Relaxed structures: amorphous SiO2/HfO2 with an oxide layer of 75% Pa and 25% Sc

Each slab has the added oxide between SiO2 below and HfO2 above. Learned potentials melted, quenched and relaxed it. DFT then relaxed only its middle, for up to 12 steps.

A slab (Hf24O114Pa6Sc2Si24), relaxed in r2SCAN:
170
Lattice="10.5 0 0 0 10.5 0 0 0 30" pbc="T T F"
O 3.78 10.468 5.476
O 1.109 0.936 5.555
O 6.567 9.819 5.735
O 9.047 0.356 5.766
O 8.426 7.992 5.893
Si 2.573 0.771 6.236
Si 8.095 9.594 6.267
Si 10.237 1.318 6.39
O 10.096 2.97 6.4
O 6.473 6.124 6.392
Si 5.128 10.182 6.4
O 3.135 2.263 6.574
O 8.878 5.301 6.639
Si 7.968 6.648 6.749
O 5.051 3.951 6.92
O 5.435 1.147 7.082
O 4.681 8.892 7.286
Si 4.541 2.48 7.371
Si 9.962 4.317 7.362
Si 5.628 5.337 7.543
O 0.673 5.413 7.642
O 2.347 10.496 7.671
O 10.433 0.871 7.945
O 8.275 9.634 7.88
O 2.32 7.533 8.06
O 4.578 6.407 8.15
O 7.896 7.128 8.318
Si 3.906 7.888 8.299
Si 0.96 6.769 8.536
O 10.276 7.886 8.524
O 6.603 4.826 8.741
Si 1.273 0.52 8.776
O 9.624 3.639 8.809
Si 8.754 8.41 8.832
O 4.354 2.448 8.977
O 1.763 2.049 9.212
O 4.299 8.281 9.842
Si 3.067 2.572 9.99
O 1.169 6.212 10.042
O 1.216 10.227 10.149
Si 9.255 3.719 10.367
Si 6.591 4.914 10.36
O 8.812 8.833 10.373
O 2.794 4.142 10.504
O 8.194 4.894 10.712
O 5.909 6.319 10.789
O 8.691 2.306 10.915
Si 1.443 4.944 10.965
O 5.801 3.706 11.063
O 0.183 3.955 11.117
Si 4.866 7.485 11.162
O 3.159 1.812 11.435
Si 9.664 8.896 11.78
Sc 1.504 0.405 11.963
O 0.597 8.195 12.006
O 3.645 7.079 12.104
O 5.809 8.488 12.079
O 9.87 10.458 12.206
Sc 4.583 3.339 12.515
O 1.594 5.527 12.488
O 2.981 9.685 12.562
O 8.571 8.119 12.74
Pa 8.298 1.678 12.89
Si 7.122 8.723 13.02
O 7.09 10.335 12.973
Hf 2.156 7.868 13.231
O 5.471 1.768 13.416
O 7.805 3.659 13.433
O 5.332 4.655 13.741
O 10.255 1.979 13.799
Pa 4.608 10.371 13.813
O 2.702 3.733 14.03
Si 1.649 4.986 14.013
O 2.939 1.197 14.328
Si 6.777 4.488 14.399
O 6.67 8.402 14.543
O 1.192 9.125 14.555
O 0.262 4.617 14.737
O 7.434 5.935 14.739
O 2.079 6.373 14.76
O 3.754 8.4 14.924
O 8.086 1.535 15.084
Si 2.833 2.542 15.195
Si 6.996 7.212 15.616
O 5.069 0.175 15.743
O 6.68 3.68 15.815
Pa 9.995 2.147 15.864
O 1.504 2.531 16.104
Si 0.896 9.294 16.123
O 3.964 2.924 16.28
O 10.41 0.059 16.367
O 5.601 7.031 16.445
Hf 0.28 5.733 16.47
Pa 6.24 1.782 16.579
O 8.229 7.517 16.61
O 0.552 7.758 16.669
Pa 3.621 7.56 16.82
O 9.456 4.079 16.886
O 2.025 5.193 17.075
O 2.271 9.594 17.074
O 7.456 0.165 17.254
Hf 3.268 3.936 18.116
O 4.979 1.275 18.299
O 5.285 3.793 18.408
O 4.004 6.02 18.381
O 4.403 8.98 18.388
O 9.998 2.057 18.493
O 7.462 2.368 18.465
O 10.089 5.856 18.489
Hf 3.253 0.24 18.601
O 2.445 2.119 18.622
O 7.516 5.628 18.572
Hf 8.62 7.412 18.555
O 9.549 9.234 18.69
Hf 8.652 3.994 18.844
Hf 8.511 0.532 18.88
O 6.999 7.934 19.524
O 1.798 4.177 19.706
Pa 5.679 5.573 19.811
O 1.676 7.56 19.775
O 1.695 0.165 19.887
Hf 0.831 2.194 19.983
Hf 5.802 2.277 19.977
O 6.929 0.381 20.106
Hf 0.781 5.841 20.141
Hf 0.452 9.106 20.142
Hf 5.593 9.187 20.095
O 7.067 3.906 20.363
O 4.322 0.369 20.504
O 9.866 3.905 20.471
O 9.68 7.357 20.55
O 9.793 0.495 20.589
O 4.412 3.853 20.595
O 4.653 7.412 20.622
O 0.404 2.162 22.186
O 5.656 2.162 22.192
O 0.407 5.658 22.184
O 5.656 5.663 22.192
O 0.406 9.159 22.186
O 5.659 9.159 22.19
O 3.131 2.165 22.388
O 8.377 2.163 22.379
O 3.129 5.665 22.386
O 8.379 5.666 22.379
O 3.128 9.166 22.388
O 8.381 9.163 22.38
Hf 4.245 0.415 22.679
Hf 9.494 0.415 22.668
Hf 4.245 3.916 22.677
Hf 9.493 3.914 22.666
Hf 4.243 7.417 22.678
Hf 9.495 7.414 22.667
Hf 1.658 2.163 23.772
Hf 6.911 2.162 23.774
Hf 1.657 5.662 23.772
Hf 6.912 5.664 23.773
Hf 1.656 9.163 23.773
Hf 6.913 9.16 23.774
O 0.365 0.413 24.141
O 5.619 0.413 24.148
O 0.364 3.914 24.14
O 5.617 3.916 24.149
O 0.363 7.414 24.141
O 5.617 7.418 24.148
O 2.804 0.414 24.203
O 8.06 0.412 24.195
O 2.805 3.914 24.2
O 8.058 3.914 24.192
O 2.803 7.414 24.201
O 8.06 7.412 24.197

A slab (Hf24O114Pa6Sc2Si24), relaxed in r2SCAN:
170
Lattice="10.5 0 0 0 10.5 0 0 0 30" pbc="T T F"
O 2.121 7.28 5.445
O 0.8 4.905 5.461
O 0.813 2.128 5.807
O 10.127 7.461 5.816
O 3.674 9.359 5.751
O 4.831 1.484 5.855
O 3.021 3.514 5.922
Si 0.868 6.426 6.029
O 6.137 9.443 6.086
Si 1.425 3.586 6.21
O 0.05 10.174 6.22
Si 4.831 10.38 6.329
Si 3.241 7.932 6.417
Si 4.372 2.923 6.611
O 5.405 4.219 6.595
O 4.287 6.705 6.602
O 6.742 6.724 6.838
Si 9.913 8.779 6.77
Si 0.687 0.964 6.957
O 8.355 8.876 7
Si 6.857 8.357 7.082
Si 5.452 5.758 7.208
O 1.055 6.288 7.648
O 2.126 0.716 7.699
O 1.073 3.748 7.785
O 2.691 8.242 7.935
O 4.603 10.493 7.921
O 10.264 1.556 8.18
O 4.023 2.496 8.154
O 0.096 8.623 8.232
Si 1.317 7.613 8.538
Si 3.498 0.993 8.552
O 6.269 8.581 8.568
O 5.309 5.519 8.815
Si 0.381 2.865 8.94
O 9.665 3.602 9.664
O 1.539 2.623 10.043
O 7.199 4.145 10.086
O 1.235 7.31 10.143
Si 6.76 8.39 10.096
O 3.508 0.926 10.152
O 7.983 1.585 10.171
Si 6.193 5.393 10.154
O 8.079 9.344 10.2
O 6.995 6.8 10.362
Si 8.383 3.14 10.553
Si 8.354 0.242 10.986
Si 2.634 1.98 11.003
O 9.942 0.243 11.301
O 5.077 5.115 11.274
O 5.791 8.935 11.313
Si 0.79 7.348 11.725
O 3.411 3.096 11.884
O 1.821 1.015 12.046
O 8.717 3.181 12.108
O 9.736 7.003 12.085
O 1.079 8.887 12.249
O 7.477 0.169 12.372
Si 0.595 10.419 12.36
Si 4.637 4.117 12.457
O 1.716 6.242 12.494
Si 6.555 9.363 12.709
O 5.868 3.375 13.113
O 7.545 8.145 13.08
Si 8.682 6.995 13.372
O 3.964 5.161 13.544
Sc 7.736 3.581 13.74
O 7.964 5.581 13.688
O 0.273 0.506 13.827
Si 2.387 5.553 13.806
Sc 1.917 2.04 13.931
O 5.524 9.767 13.925
O 3.761 1.424 14.015
O 1.81 4.089 14.298
Si 4.218 0.041 14.633
O 9.559 7.441 14.682
O 2.945 9.538 14.719
O 2.308 6.589 15.034
O 9.043 2.524 15.136
O 6.991 7.554 15.635
Hf 9.957 0.819 15.741
O 1.375 1.869 15.811
O 6.983 3.917 15.88
O 8.411 9.98 15.944
O 4.738 0.221 16.201
Pa 6.005 5.719 16.162
O 4.485 7.962 16.316
O 0.569 9.493 16.259
Pa 2.419 8.276 16.37
Pa 2.238 3.709 16.732
Pa 9.388 8.021 16.717
Pa 6.285 9.191 16.713
O 3.911 2.672 16.847
Hf 8.92 3.715 16.843
O 0.302 4.4 16.907
O 4.098 5.353 16.942
O 8.178 5.773 17.042
O 0.739 7.042 17.184
O 9.828 1.685 17.608
O 7.772 8.54 18.04
O 5.934 6.875 18.112
Pa 4.168 1.143 18.469
O 2.112 2.22 18.576
O 5.448 9.759 18.592
O 2.403 10.087 18.591
O 5.928 1.972 18.716
O 2.661 7.399 18.715
O 9.975 9.533 18.721
O 8.72 4.036 18.783
O 2.414 4.801 18.829
O 5.925 4.654 18.939
Hf 0.624 0.689 19.013
Hf 7.617 5.932 19.125
Hf 4.256 5.996 19.097
O 9.479 6.839 19.109
Hf 0.906 6.289 19.194
O 4.027 2.356 20.345
Hf 2.597 8.844 20.334
O 0.439 2.255 20.376
Hf 5.935 3.251 20.389
Hf 2.251 3.439 20.373
O 4.421 7.587 20.404
Hf 9.29 8.602 20.358
Hf 6.001 8.93 20.414
Hf 9.17 3.237 20.54
O 7.447 7.475 20.457
O 0.86 7.681 20.577
O 7.6 2.189 20.743
O 0.665 4.864 20.738
O 4.076 4.86 20.802
O 7.751 9.95 20.826
O 4.181 10.143 20.82
O 0.858 10.206 20.81
O 7.685 4.82 20.884
O 2.43 3.724 22.474
O 5.927 3.725 22.476
O 9.429 3.72 22.478
O 2.429 8.972 22.49
O 5.928 8.973 22.49
O 9.428 8.969 22.489
O 2.43 0.998 22.677
O 5.932 0.998 22.68
O 9.43 0.993 22.682
O 2.429 6.25 22.675
O 5.935 6.25 22.68
O 9.432 6.248 22.676
Hf 0.68 5.135 22.96
Hf 4.181 5.138 22.96
Hf 7.682 5.136 22.963
Hf 0.681 10.383 22.973
Hf 4.18 10.385 22.973
Hf 7.679 10.383 22.975
Hf 2.431 2.474 24.059
Hf 5.931 2.474 24.061
Hf 9.431 2.469 24.062
Hf 2.431 7.717 24.069
Hf 5.932 7.719 24.071
Hf 9.432 7.716 24.069
O 0.683 3.764 24.431
O 4.177 3.766 24.431
O 7.676 3.763 24.433
O 0.681 9.011 24.445
O 4.179 9.011 24.445
O 7.676 9.01 24.447
O 0.681 1.326 24.492
O 4.181 1.327 24.49
O 7.681 1.324 24.495
O 0.68 6.57 24.491
O 4.18 6.571 24.489
O 7.686 6.569 24.494

A slab (Hf24O114Pa6Sc2Si24), relaxed in r2SCAN:
170
Lattice="10.5 0 0 0 10.5 0 0 0 30" pbc="T T F"
O 8.537 1.519 5.482
O 7.627 9.33 5.519
O 7.318 6.586 5.584
O 9.685 7.836 5.714
O 0.241 3.421 5.825
O 8.149 4.062 5.757
O 1.026 5.926 5.988
Si 9.214 2.897 6.141
O 5.529 4.662 6.129
Si 8.112 7.9 6.149
Si 7.677 0.293 6.213
Si 7.079 5.138 6.319
O 2.837 4.144 6.376
O 6.146 0.677 6.646
Si 1.261 4.443 6.626
Si 0.442 7.311 6.567
O 1.574 8.473 6.833
Si 4.309 4.074 7.055
O 4.557 2.524 7.367
O 8.451 0.153 7.631
O 9.367 2.627 7.739
O 7.882 7.853 7.77
O 7.405 5.312 7.91
Si 5.653 1.527 7.966
O 10.353 6.924 8.018
O 3.285 7.091 8.131
O 0.984 4.418 8.246
Si 2.449 8.462 8.216
Si 8.473 1.536 8.499
O 4.376 4.827 8.489
O 7.002 2.208 8.569
O 3.362 9.729 8.564
Si 7.291 6.694 8.759
O 5.745 7.101 8.907
Si 4.351 6.326 9.065
O 5.101 0.834 9.303
O 1.354 8.501 9.448
Si 0.419 7.202 9.561
Si 0.836 4.542 9.793
Si 4.053 10.29 9.902
O 9.142 1.176 9.955
O 1.407 6.017 10.098
O 9.779 4.549 10.279
O 7.604 6.21 10.255
O 1.679 3.372 10.49
O 4.853 9.09 10.62
O 4.101 6.549 10.686
O 9.751 7.183 10.681
O 2.977 0.364 10.958
Si 8.946 5.75 11.005
Si 9.401 0.961 11.552
Si 4.273 7.906 11.579
O 0.33 1.722 12.023
Si 1.405 2.946 12.012
O 9.729 9.96 12.079
O 2.836 8.397 12.163
O 8.123 1.709 12.259
O 5.415 2.233 12.464
O 8.533 5.204 12.464
O 2.771 2.341 12.651
O 0.937 4.252 12.81
Pa 2.12 10.259 12.844
O 5.3 7.997 12.861
Si 6.753 1.539 13.121
O 4.123 4.623 13.143
O 0.128 6.776 13.08
Si 4.189 3.037 13.174
O 6.515 10.436 13.21
Si 0.903 5.546 13.778
Pa 9.445 8.375 13.848
Si 5.502 9.314 13.848
O 0.982 8.944 14.081
O 4.084 10.107 14.058
O 6.948 2.399 14.503
Pa 8.344 4.432 14.488
O 2.23 5.96 14.561
O 1.845 0.641 14.733
O 4.138 2.815 14.806
O 8.239 6.8 14.764
O 9.068 10.24 14.793
O 9.506 2.458 14.88
O 6.234 5.21 14.859
O 10.408 5.085 15.017
Hf 4.04 5.05 15.189
O 6.255 8.75 15.152
Si 9.309 1.098 15.685
Sc 3.507 1.128 15.758
Hf 6.517 6.946 15.949
O 10.25 7.88 15.946
O 4.503 6.854 16.037
Pa 1.177 9.334 16.405
O 5.323 0.948 16.644
O 8.148 4.226 16.552
Sc 0.948 5.99 16.588
O 10.482 0.619 16.728
Pa 6.46 2.6 16.814
O 2.539 4.759 16.81
O 8.159 1.149 16.897
O 5.078 4.182 16.875
O 2.085 7.54 17.134
O 3.089 9.957 17.135
O 2.976 2.034 17.481
O 6.398 7.03 17.954
O 10.149 5.875 18.12
Pa 4.09 7.692 18.209
Hf 3.547 3.902 18.303
O 0.219 9.379 18.509
O 10.236 2.347 18.62
O 5.251 9.529 18.595
Hf 9.26 0.432 18.685
Hf 3.917 0.632 18.743
O 8.181 9.154 18.665
O 5.03 2.379 18.783
O 7.519 3.051 18.806
Hf 9.242 4.157 18.805
O 4.303 5.76 19.012
Hf 9.043 7.403 19.259
O 8.039 5.557 19.557
O 2.785 8.506 19.601
O 2.279 0.695 19.91
O 2.413 3.618 19.857
O 7.647 0.705 19.996
Hf 0.983 2.396 20.242
Hf 6.173 6.029 20.177
Hf 6.585 9.379 20.152
Hf 6.355 2.303 20.293
Hf 1.202 9.403 20.293
O 10.296 0.543 20.593
O 5.104 0.632 20.635
O 10.107 3.936 20.619
O 5.127 7.748 20.563
O 7.592 7.676 20.609
O 10.364 7.829 20.643
O 5.531 4.158 20.702
O 1.028 2.4 22.341
O 6.276 2.405 22.32
O 1.027 5.905 22.344
O 6.274 5.909 22.323
O 1.028 9.407 22.342
O 6.274 9.416 22.319
O 3.747 2.407 22.524
O 9.001 2.402 22.528
O 3.744 5.909 22.52
O 9.002 5.906 22.531
O 3.745 9.408 22.522
O 9.001 9.405 22.526
Hf 4.864 0.658 22.803
Hf 10.119 0.654 22.823
Hf 4.863 4.158 22.804
Hf 10.116 4.154 22.825
Hf 4.862 7.66 22.801
Hf 10.117 7.656 22.825
Hf 2.283 2.404 23.923
Hf 7.524 2.403 23.909
Hf 2.283 5.906 23.923
Hf 7.524 5.907 23.91
Hf 2.283 9.406 23.924
Hf 7.524 9.407 23.907
O 0.988 0.658 24.3
O 3.432 0.655 24.34
O 6.232 0.662 24.279
O 8.674 0.653 24.342
O 0.986 4.155 24.3
O 3.43 4.158 24.338
O 6.231 4.16 24.277
O 8.67 4.153 24.341
O 0.987 7.657 24.3
O 3.432 7.656 24.339
O 6.232 7.665 24.273
O 8.671 7.657 24.343

A slab (Hf24O114Pa6Sc2Si24), relaxed in r2SCAN:
170
Lattice="10.5 0 0 0 10.5 0 0 0 30" pbc="T T F"
O 0.289 7.352 5.483
O 8.168 8.371 5.481
O 7.539 0.433 5.641
O 5.524 9.154 5.612
O 8.546 5.795 5.69
O 2.95 8.216 5.688
O 7.878 3.098 6.016
Si 9.219 7.242 6.016
Si 7.068 9.426 6.083
O 3.415 0.221 6.343
Si 4.06 9.236 6.342
O 9.895 1.526 6.41
O 10.325 4.081 6.388
Si 1.636 7.568 6.409
Si 8.265 1.59 6.518
O 1.94 2.366 6.536
Si 8.732 4.411 6.509
Si 0.412 2.685 6.952
O 2.099 6.208 7.182
Si 2.875 1.327 7.387
O 9.375 7.399 7.633
O 1.203 8.597 7.599
O 7.112 9.356 7.715
O 4.313 8.902 7.893
O 4.19 2.051 8.033
O 7.849 1.303 8.097
O 8.316 4.594 8.053
O 9.588 9.929 8.347
Si 10.303 8.498 8.396
O 1.874 0.763 8.577
O 0.317 2.795 8.581
O 5.764 4.244 8.582
O 3.12 4.274 8.607
Si 2.657 5.803 8.656
Si 8.041 10.284 8.682
Si 4.426 3.384 8.935
O 3.954 6.67 9.112
Si 7.198 4.637 9.194
Si 4.026 8.278 9.371
Si 1.039 1.727 9.57
O 1.575 6.084 9.84
O 7.249 6.126 9.828
O 0.012 8.135 9.953
O 2.615 8.52 10.188
O 7.63 9.926 10.181
O 5.161 8.898 10.326
O 4.64 3.192 10.547
O 7.254 3.591 10.487
Si 1.372 7.53 10.573
O 0.067 1.064 10.717
O 2.052 2.323 10.724
Si 6.505 9.24 11.155
Si 5.899 3.729 11.424
Si 7.223 6.268 11.467
O 6.985 7.837 11.804
Si 1.035 1.749 11.911
O 5.933 5.287 11.892
O 8.59 5.725 12.093
O 1.165 7.358 12.168
O 8.609 2.162 12.285
O 6.372 10.396 12.291
O 5.844 2.769 12.768
O 0.561 2.956 12.813
O 1.542 0.546 12.89
Sc 9.464 4.157 12.875
Pa 7.722 1.03 13.488
O 3.913 1.165 13.697
Si 0.968 6.813 13.66
O 0.414 5.333 13.884
Si 4.83 2.442 14.024
O 8.217 9.612 14.061
Si 2.46 0.681 14.214
O 8.147 3.722 14.33
O 3.838 3.66 14.403
O 2.462 6.673 14.424
O 0.256 7.931 14.674
O 5.758 6.244 14.771
O 2.588 9.739 14.954
O 5.945 1.897 15.115
O 9.818 0.706 15.241
O 1.88 1.788 15.296
Pa 2.237 4.429 15.587
Hf 9.245 9.124 15.645
Si 8.561 3.747 15.858
O 10.211 3.693 15.948
Pa 2.179 8.048 16.115
O 8.079 7.636 16.208
O 8.236 2.285 16.543
Pa 6.254 6.692 16.459
Pa 0.189 1.689 16.747
O 1.514 5.997 16.702
O 7.798 4.804 16.834
O 4.283 8.014 16.789
O 4.018 4.686 16.863
O 0.567 9.48 16.897
O 4.688 0.286 17.022
Hf 6.496 1.302 17.013
O 7.805 10.2 16.994
O 1.642 3.163 17.5
O 6.171 2.928 18.41
O 2.368 8.217 18.514
O 6.324 8.264 18.544
Pa 4.368 9.507 18.544
O 2.423 0.351 18.726
O 9.774 0.499 18.735
O 9.584 3.1 18.68
O 6.112 5.624 18.688
Hf 4.416 4.444 18.799
O 9.555 5.626 18.828
O 9.58 8.391 18.811
O 6.273 0.386 18.928
Hf 7.944 4.337 18.949
Sc 0.744 4.415 18.977
O 2.625 5.335 19.031
Hf 0.797 9.494 19.077
Hf 7.949 9.553 19.063
O 4.163 2.809 20.003
O 4.329 8.065 20.227
Hf 2.557 1.558 20.338
Hf 6.03 1.789 20.309
Hf 9.623 1.782 20.304
O 0.996 2.815 20.299
Hf 2.559 6.869 20.291
Hf 6.132 6.964 20.299
Hf 9.6 6.957 20.318
O 7.786 2.865 20.446
O 0.887 8.079 20.552
O 7.817 8.103 20.582
O 7.997 0.323 20.73
O 4.361 0.363 20.718
O 7.796 5.548 20.698
O 4.484 5.561 20.724
O 0.832 0.287 20.784
O 0.803 5.591 20.773
O 2.616 1.469 22.411
O 6.112 1.466 22.41
O 9.615 1.464 22.409
O 2.608 6.718 22.405
O 6.115 6.715 22.407
O 9.617 6.715 22.407
O 2.613 4.191 22.601
O 6.115 4.189 22.601
O 9.615 4.186 22.596
O 2.615 9.443 22.602
O 6.114 9.439 22.599
O 9.615 9.439 22.598
Hf 0.865 0.059 22.892
Hf 4.365 0.06 22.893
Hf 7.865 0.057 22.892
Hf 0.863 5.309 22.889
Hf 4.364 5.307 22.889
Hf 7.866 5.306 22.89
Hf 2.614 2.724 23.994
Hf 6.114 2.722 23.992
Hf 9.615 2.722 23.991
Hf 2.613 7.972 23.99
Hf 6.114 7.972 23.989
Hf 9.615 7.971 23.99
O 0.865 1.431 24.365
O 4.365 1.432 24.366
O 7.864 1.43 24.361
O 0.862 3.873 24.419
O 4.364 3.874 24.419
O 7.866 3.873 24.419
O 0.864 6.68 24.363
O 4.36 6.682 24.356
O 7.866 6.68 24.359
O 0.863 9.123 24.419
O 4.365 9.122 24.419
O 7.863 9.121 24.418

A slab (Hf24O114Pa6Sc2Si24), relaxed in r2SCAN:
170
Lattice="10.5 0 0 0 10.5 0 0 0 29" pbc="T T F"
O 8.62 4.161 5.055
O 5.714 4.137 5.248
O 0.747 5.16 5.213
O 2.702 7.331 5.341
O 5.277 7.773 5.527
O 3.892 2.138 5.675
Si 7.195 4.681 5.726
O 7.341 6.293 5.665
Si 10.064 4.243 5.875
Si 2.022 5.938 5.93
O 3.81 9.864 5.853
O 3.202 4.806 5.964
Si 4.367 3.67 6.098
Si 3.845 8.242 6.095
O 0.061 2.708 6.224
O 7.486 8.92 6.313
Si 6.628 7.547 6.381
O 9.301 0.423 6.494
Si 3.911 0.792 6.633
Si 8.727 9.537 7.145
O 9.757 8.275 7.227
Si 9.943 1.676 7.348
O 7.202 4.192 7.264
O 9.688 4.899 7.326
O 1.394 6.51 7.313
O 2.667 0.768 7.644
O 5.21 1.019 7.629
O 4.679 3.568 7.687
O 3.847 7.892 7.699
O 6.277 7.185 7.948
Si 0.535 7.675 8.033
Si 8.517 4.153 8.183
O 8.979 2.593 8.3
O 1.433 8.998 8.277
O 0.371 0.977 8.48
Si 5.148 2.332 8.616
O 8.257 10.079 8.595
Si 1.675 0.043 8.681
Si 4.896 7.31 8.806
O 6.494 2.806 9.432
O 10.399 6.984 9.425
O 8.391 5.131 9.467
O 4.561 5.875 9.535
O 4.032 2.056 9.751
O 4.856 8.376 10.002
O 2.229 0.012 10.172
Si 8.373 10.228 10.205
Si 9.374 6.099 10.351
O 7.182 9.228 10.681
O 7.945 1.175 10.78
O 9.738 9.783 10.917
Si 7.054 2.487 10.96
Si 4.36 5.469 11.112
Si 4.12 2.541 11.288
O 3.544 4.07 11.318
O 10.132 5.038 11.345
O 8.454 7.048 11.356
Si 4.598 8.176 11.58
Si 2.655 10.479 11.687
O 5.649 2.329 11.77
O 7.987 3.546 11.764
O 3.671 6.835 11.784
Si 7.484 8.255 11.909
O 5.688 5.256 11.995
O 4.001 9.594 12.047
O 3.189 1.489 12.141
O 5.967 7.838 12.416
Si 9.37 4.098 12.463
O 1.637 9.905 12.742
Sc 10.163 9.374 12.834
O 10.169 2.877 13.149
O 8.076 9.1 13.158
O 9.018 5.132 13.68
O 5.27 3.504 14.215
Pa 5.694 5.47 14.178
O 10.149 7.696 14.236
O 5.728 0.907 14.261
O 10.271 10.485 14.47
Pa 3.729 0.524 14.554
O 7.587 6.934 14.574
O 2.013 1.656 14.666
Si 9.173 6.424 14.672
O 4.743 8.999 14.838
Pa 0.034 2.116 15.169
O 4.049 6.137 15.256
O 1.33 4.107 15.377
Pa 6.997 8.974 15.362
O 8.341 2.279 15.54
Pa 6.273 2.37 15.894
Hf 0.399 8.992 15.907
O 6.38 4.73 16.031
O 1.733 7.319 16.027
O 2.405 9.816 16.031
O 9.532 5.999 16.168
O 4.327 1.595 16.284
Hf 3.637 7.99 16.254
O 8.862 9.117 16.405
O 6.431 0.073 16.527
O 5.976 7.503 16.619
O 0.244 0.693 16.846
Pa 1.868 5.121 16.947
O 0.067 3.801 17.662
Hf 5.574 5.697 17.736
O 4.106 4.267 17.781
O 3.677 6.75 17.885
O 4.039 9.314 17.912
O 0.581 9.026 17.996
Sc 9.313 5.384 18.095
O 2.147 2.356 18.16
Hf 2.192 0.292 18.255
O 6.282 2.054 18.263
O 7.375 4.763 18.302
O 0.767 6.185 18.314
Hf 9.433 10.492 18.423
Hf 5.586 0.106 18.451
O 7.485 9.747 18.568
O 8.878 1.824 18.985
O 3.952 1.058 19.234
O 9.055 6.992 19.313
O 0.626 0.816 19.416
Hf 0.427 2.824 19.442
Hf 3.797 3.067 19.419
O 5.848 6.925 19.375
Hf 7.457 3.215 19.564
Hf 3.853 7.946 19.649
Hf 0.599 7.783 19.665
Hf 7.475 8.122 19.718
O 2.288 9.39 19.94
O 9.287 4.148 20.044
O 2.115 3.945 20.085
O 5.593 3.953 20.102
O 9.36 9.344 20.132
O 5.592 9.4 20.129
O 2.293 6.896 20.158
O 0.446 2.915 21.733
O 3.945 2.92 21.731
O 7.453 2.915 21.733
O 0.45 8.164 21.741
O 3.948 8.169 21.739
O 7.457 8.164 21.742
O 0.445 0.192 21.936
O 3.947 0.194 21.93
O 7.449 0.191 21.935
O 0.448 5.443 21.934
O 3.949 5.447 21.926
O 7.45 5.444 21.931
Hf 2.199 4.332 22.215
Hf 5.698 4.333 22.214
Hf 9.199 4.33 22.219
Hf 2.196 9.581 22.223
Hf 5.697 9.582 22.223
Hf 9.199 9.579 22.227
Hf 0.446 1.67 23.321
Hf 3.946 1.67 23.315
Hf 7.447 1.667 23.319
Hf 0.449 6.915 23.325
Hf 3.95 6.917 23.321
Hf 7.452 6.914 23.324
O 2.197 0.524 23.745
O 5.695 0.524 23.743
O 9.195 0.522 23.749
O 2.196 2.965 23.689
O 5.695 2.964 23.685
O 9.197 2.963 23.695
O 2.202 5.77 23.743
O 5.699 5.77 23.742
O 9.198 5.769 23.747
O 2.197 8.213 23.697
O 5.7 8.212 23.695
O 9.202 8.211 23.704
